Relaxed structures from a DFT study of MgCp2 adsorbed on bare monoclinic HfO2(-111)

They can include metastable forms and reference structures, such as a clean host or a free molecule. Learned potentials proposed many of the starting structures, and made any amorphous part.

A slab (C10H10Hf36MgO72), relaxed in r2SCAN+rVV10 with the first 36 atoms held:
129
Lattice="11.8704 0 0 -4.9449 11.0328 0 0 0 30" pbc="T T F"
O 7.925 3.174 5
O 2.319 6.852 5
O -3.286 10.529 5
O 10.59 0.415 5.448
O 4.985 4.093 5.448
O -0.62 7.771 5.448
O 4.385 0.5 5.553
O -1.22 4.177 5.553
O 5.045 7.855 5.553
O 8.164 0.628 5.949
Hf 9.442 2.306 5.904
O 2.559 4.306 5.949
Hf 3.837 5.984 5.904
O -3.046 7.983 5.949
Hf -1.768 9.662 5.904
O 1.771 1.988 6.135
O 8.036 5.665 6.135
O 2.431 9.343 6.135
Hf 3.791 2.556 6.16
Hf -1.815 6.234 6.16
Hf 4.451 9.911 6.16
Hf 6.25 0.095 6.445
Hf 0.579 0.316 6.425
Hf 0.645 3.773 6.445
Hf 6.844 3.994 6.425
Hf 6.91 7.45 6.445
Hf 1.239 7.671 6.425
O 5.826 2.099 6.943
O 0.221 5.776 6.943
O 6.486 9.454 6.943
O -0.571 2.208 7.154
O 5.695 5.886 7.154
O 0.089 9.564 7.154
O 8.513 3.061 7.492
O 2.908 6.738 7.492
O -2.697 10.416 7.492
O 3.736 2.884 8.137
O -1.869 6.576 8.134
O 4.391 10.251 8.126
O 6.63 0.186 8.499
O 1.034 3.854 8.498
O 7.298 7.524 8.499
O 0.222 0.264 8.725
O 6.495 3.935 8.74
O 0.889 7.618 8.735
Hf -0.123 5.702 9.028
Hf 5.472 2.023 9.06
Hf 6.15 9.383 9.052
O 4.211 0.42 9.219
Hf -0.3 2.243 9.249
O -1.392 4.109 9.193
O 4.881 7.785 9.212
Hf 5.99 5.911 9.266
Hf 0.382 9.599 9.273
Hf 8.537 3.536 9.501
O 4.033 5.351 9.549
Hf 2.937 7.222 9.488
Hf -2.674 10.844 9.49
O 9.638 1.683 9.562
O -1.554 9.015 9.568
Hf 8.375 0.08 9.743
Hf 2.803 3.761 9.75
Hf -2.848 7.441 9.765
O 1.752 1.82 10.022
O 2.423 9.203 10.039
O 8.047 5.513 10.052
O 7.219 1.916 10.297
O 1.617 5.585 10.274
O -3.971 9.274 10.265
O 5.145 10.27 10.619
O 4.507 2.877 10.679
O -1.088 6.554 10.651
O -0.271 2.726 11.286
O 5.99 6.298 11.266
O 0.41 10.056 11.294
O 8.837 3.553 11.629
O 3.202 7.262 11.59
O -2.381 10.923 11.639
O 2.43 3.651 11.848
O 8.04 0.004 11.862
O -3.188 7.361 11.863
Hf 1.421 1.715 12.147
Hf 7.59 2.006 12.344
Hf 7.673 5.454 12.341
Hf 1.995 5.676 12.306
Hf 2.086 9.119 12.334
Hf -3.617 9.366 12.445
O 0.175 0.139 12.465
O 6.289 8.782 12.525
O 6.48 3.782 12.643
Hf -1.133 6.883 12.616
O 0.887 7.449 12.637
Hf 5.124 10.556 12.625
Hf 4.443 3.235 12.747
O 5.637 1.466 12.831
Hf 5.062 7.148 12.808
Hf -1.188 3.444 12.885
O 0.108 5.116 12.881
Hf -0.507 10.773 12.893
O 3.865 5.322 13.149
O -1.639 8.904 13.171
O 9.476 1.639 13.255
O -2.326 5.321 13.324
O 3.922 9.002 13.333
O 3.113 1.648 13.438
O 0.455 2.561 13.795
O 6.592 6.316 13.756
O 1.018 9.94 13.786
H 7.969 8.372 14.722
H 5.482 4.146 14.871
C -4.122 9.421 14.936
Mg 1.917 2.019 15.027
H 5.5 9.371 14.991
C 6.421 9.898 15.208
C 4.71 3.523 15.32
H 3.1 5.033 15.632
C -3.225 10.286 15.61
H -2.16 10.123 15.721
H 5.755 1.595 15.756
C 3.488 4.044 15.823
C 4.915 2.254 15.928
C 11.457 0.014 15.977
C 0.961 0.268 16.234
H 10.627 0.608 16.333
C 2.942 3.102 16.716
C 3.834 1.979 16.761
H 1.328 0.94 17.003
H 3.711 1.094 17.37
H 2.09 3.272 17.365

A slab (C10H10Hf36MgO72), relaxed in r2SCAN+rVV10 with the first 36 atoms held:
129
Lattice="11.8704 0 0 -4.9449 11.0328 0 0 0 30" pbc="T T F"
O 7.925 3.174 5
O 2.319 6.852 5
O -3.286 10.529 5
O 10.59 0.415 5.448
O 4.985 4.093 5.448
O -0.62 7.771 5.448
O 4.385 0.5 5.553
O -1.22 4.177 5.553
O 5.045 7.855 5.553
O 8.164 0.628 5.949
Hf 9.442 2.306 5.904
O 2.559 4.306 5.949
Hf 3.837 5.984 5.904
O -3.046 7.983 5.949
Hf -1.768 9.662 5.904
O 1.771 1.988 6.135
O 8.036 5.665 6.135
O 2.431 9.343 6.135
Hf 3.791 2.556 6.16
Hf -1.815 6.234 6.16
Hf 4.451 9.911 6.16
Hf 6.25 0.095 6.445
Hf 0.579 0.316 6.425
Hf 0.645 3.773 6.445
Hf 6.844 3.994 6.425
Hf 6.91 7.45 6.445
Hf 1.239 7.671 6.425
O 5.826 2.099 6.943
O 0.221 5.776 6.943
O 6.486 9.454 6.943
O -0.571 2.208 7.154
O 5.695 5.886 7.154
O 0.089 9.564 7.154
O 8.513 3.061 7.492
O 2.908 6.738 7.492
O -2.697 10.416 7.492
O 3.735 2.873 8.132
O -1.871 6.579 8.132
O 4.39 10.242 8.128
O 6.633 0.183 8.497
O 1.029 3.853 8.497
O 7.297 7.527 8.501
O 0.223 0.262 8.723
O 6.493 3.931 8.738
O 0.89 7.62 8.729
Hf 5.483 2.014 9.04
Hf -0.127 5.706 9.028
Hf 6.153 9.382 9.053
O 4.218 0.421 9.23
O -1.392 4.107 9.201
O 4.885 7.78 9.228
Hf -0.301 2.233 9.256
Hf 5.991 5.91 9.268
Hf 0.383 9.594 9.277
Hf 8.535 3.535 9.5
O 4.032 5.343 9.542
Hf 2.937 7.215 9.492
Hf -2.673 10.851 9.497
O 9.631 1.679 9.558
O -1.551 9.022 9.576
Hf 8.375 0.074 9.749
Hf 2.775 3.769 9.724
Hf -2.85 7.446 9.767
O 1.756 1.814 10.03
O 8.049 5.512 10.045
O 2.427 9.192 10.047
O 7.21 1.909 10.303
O 1.616 5.599 10.272
O -3.961 9.286 10.265
O -1.089 6.569 10.635
O 5.149 10.272 10.617
O 4.514 2.888 10.653
O -0.278 2.696 11.28
O 5.991 6.275 11.273
O 0.424 10.044 11.304
O 8.815 3.546 11.627
O 3.211 7.243 11.608
O -2.356 10.956 11.685
O 2.413 3.659 11.797
O -3.196 7.351 11.858
O 3.094 11.024 11.863
Hf 1.422 1.725 12.192
Hf 2.006 5.657 12.326
Hf 2.101 9.1 12.346
Hf 7.588 1.993 12.355
Hf 7.674 5.45 12.354
O 0.186 0.128 12.458
O 6.295 8.777 12.519
Hf -3.6 9.363 12.459
Hf 4.45 3.24 12.626
Hf -1.125 6.867 12.6
Hf 5.136 10.552 12.621
O 6.486 3.768 12.709
O 0.903 7.427 12.665
O 5.621 1.46 12.841
O 0.09 5.096 12.792
Hf 5.079 7.147 12.818
Hf -1.206 3.447 12.863
Hf -0.493 10.749 12.901
O 3.919 5.26 13.12
O -1.601 8.873 13.114
O 9.466 1.627 13.249
O -2.328 5.318 13.327
O 3.939 9 13.344
O 3.121 1.826 13.504
O 0.4 2.572 13.771
O 6.608 6.329 13.764
O 1.03 9.922 13.796
H 7.904 8.27 14.698
C -4.031 9.347 14.883
H 2.07 5.721 14.988
Mg 1.864 2.465 15.08
H 5.614 9.582 15.122
C 6.609 10.003 15.237
C -2.977 10.132 15.415
H 4.357 4.392 15.5
H -1.937 9.836 15.455
C 2.176 4.848 15.622
C -0.008 0.133 15.93
C 3.385 4.167 15.918
C 1.407 0.227 16.032
H 11.149 0.847 16.319
C 1.163 4.345 16.469
H 0.134 4.673 16.494
H 1.953 0.876 16.708
C 3.112 3.237 16.947
C 1.739 3.35 17.288
H 3.834 2.583 17.415
H 1.223 2.781 18.048
